Relaxed crystal structures

Fe4CoGe2 (R-3m), relaxed in r2SCAN:
{"group": "R-3m", "cell": {"a": 4.05, "c": 17.927}, "sites": [["Fe", "6c", 0, 0, 0.1362], ["Fe", "6c", 0, 0, 0.4325], ["Co", "3a", 0, 0, 0], ["Ge", "6c", 0, 0, 0.2766]]}

Fe4CoNi2 (R-3m), relaxed in r2SCAN:
{"group": "R-3m", "cell": {"a": 4.022, "c": 17.129}, "sites": [["Fe", "6c", 0, 0, 0.1438], ["Fe", "6c", 0, 0, 0.2847], ["Co", "3a", 0, 0, 0], ["Ni", "6c", 0, 0, 0.4259]]}
